Relaxed structures: ScAl2As3

One point defect at a time was put into ScAl2As3: As vacancy (next to 6 Al); Sc vacancy. The perfect cell has 24 atoms. Its lattice was held, and the atoms relaxed.

A neutral As vacancy (next to 6 Al) in ScAl2As3 (P-6m2), 24-atom cell, relaxed in PBEsol (GPAW):
{"group": "P-6m2", "cell": {"a": 7.484, "c": 9.264}, "sites": [["Al", "2h", "1/3", "2/3", 0.166], ["Al", "6n", 0.3481, 0.1741, 0.1647], ["As", "2i", "2/3", "1/3", 0.3202], ["As", "3j", 0.007, 0.5035, 0], ["As", "6n", 0.1622, 0.3244, 0.3094], ["Sc", "1d", "1/3", "2/3", 0.5], ["Sc", "3k", 0.3259, 0.1629, 0.5]]}

A neutral Sc vacancy in ScAl2As3 (P-6m2), 24-atom cell, relaxed in PBEsol (GPAW):
{"group": "P-6m2", "cell": {"a": 7.484, "c": 9.264}, "sites": [["Al", "2g", 0, 0, 0.1682], ["Al", "6n", 0.0016, 0.5008, 0.1603], ["As", "1e", "2/3", "1/3", 0], ["As", "2h", "1/3", "2/3", 0.3175], ["As", "3j", 0.166, 0.332, 0], ["As", "6n", 0.337, 0.1685, 0.3136], ["Sc", "3k", 0.502, 0.004, 0.5]]}
